Relaxed point defects in CeTbSe3 (Pnma)

Each is one defect in a periodic cell, named by the atoms that it adds and removes. Nearby atoms may have rearranged, and its site needn't be the most stable one. Unless it was free, the lattice is the bulk crystal's, which may come from another functional.

One Tb vacancy (Ce12Se36Tb11, net moment 9 μB), relaxed in r2SCAN:
59
Lattice="0 0 11.0189 11.3377 0 11.0189 0 12.4999 22.0377" pbc="T T T"
Se 1.314 1.044 4.856
Se 3.211 1.038 7.685
Tb 5.803 1.042 8.977
Se 0.517 3.215 9.618
Se 4.359 3.136 10.395
Ce 2.103 1.039 10.846
Se 6.969 1.041 11.662
Se 10.822 1.04 12.431
Tb 5.543 3.105 13.065
Se 2.585 3.096 13.175
Se 8.26 3.103 14.315
Se 5.192 1.043 15.126
Se 5.155 5.193 15.08
Se 1.334 5.193 15.911
Ce 7.996 1.041 16.626
Ce 3.459 3.065 16.6
Ce 3.49 7.287 16.561
Se 9.988 3.199 17.133
Se 6.192 3.155 17.963
Tb 0.104 5.149 18.573
Tb 0.101 9.431 18.57
Se 3.082 5.213 18.732
Se 8.664 1.041 19.818
Se 8.734 5.228 19.841
Tb 5.777 5.206 19.989
Se 0.505 7.291 20.597
Se 0.518 11.362 20.638
Se 4.351 7.291 21.429
Ce 9.172 3.107 21.964
Ce 9.157 7.291 22.026
Ce 2.154 5.192 22.081
Ce 2.152 9.387 22.083
Se 6.977 5.2 22.657
Se 10.815 5.218 23.517
Tb 5.557 7.29 24.084
Se 2.585 11.489 24.198
Se 2.599 7.288 24.264
Se 8.262 7.286 25.332
Tb 11.228 3.103 25.531
Tb 11.237 7.288 25.523
Se 5.152 9.383 26.097
Se 1.331 9.386 26.927
Ce 7.882 5.182 27.494
Ce 7.882 9.397 27.494
Ce 3.457 11.512 27.612
Se 10.031 7.284 28.164
Se 6.191 7.284 28.979
Se 6.195 11.429 28.976
Se 3.086 9.368 29.744
Se 8.731 9.349 30.857
Tb 5.778 9.372 31.008
Se 4.361 11.442 32.432
Ce 9.172 11.477 32.98
Se 6.978 9.38 33.676
Se 10.811 9.363 34.54
Tb 5.543 11.476 35.105
Se 8.253 11.488 36.357
Tb 11.224 11.479 36.555
Se 9.991 11.382 39.174
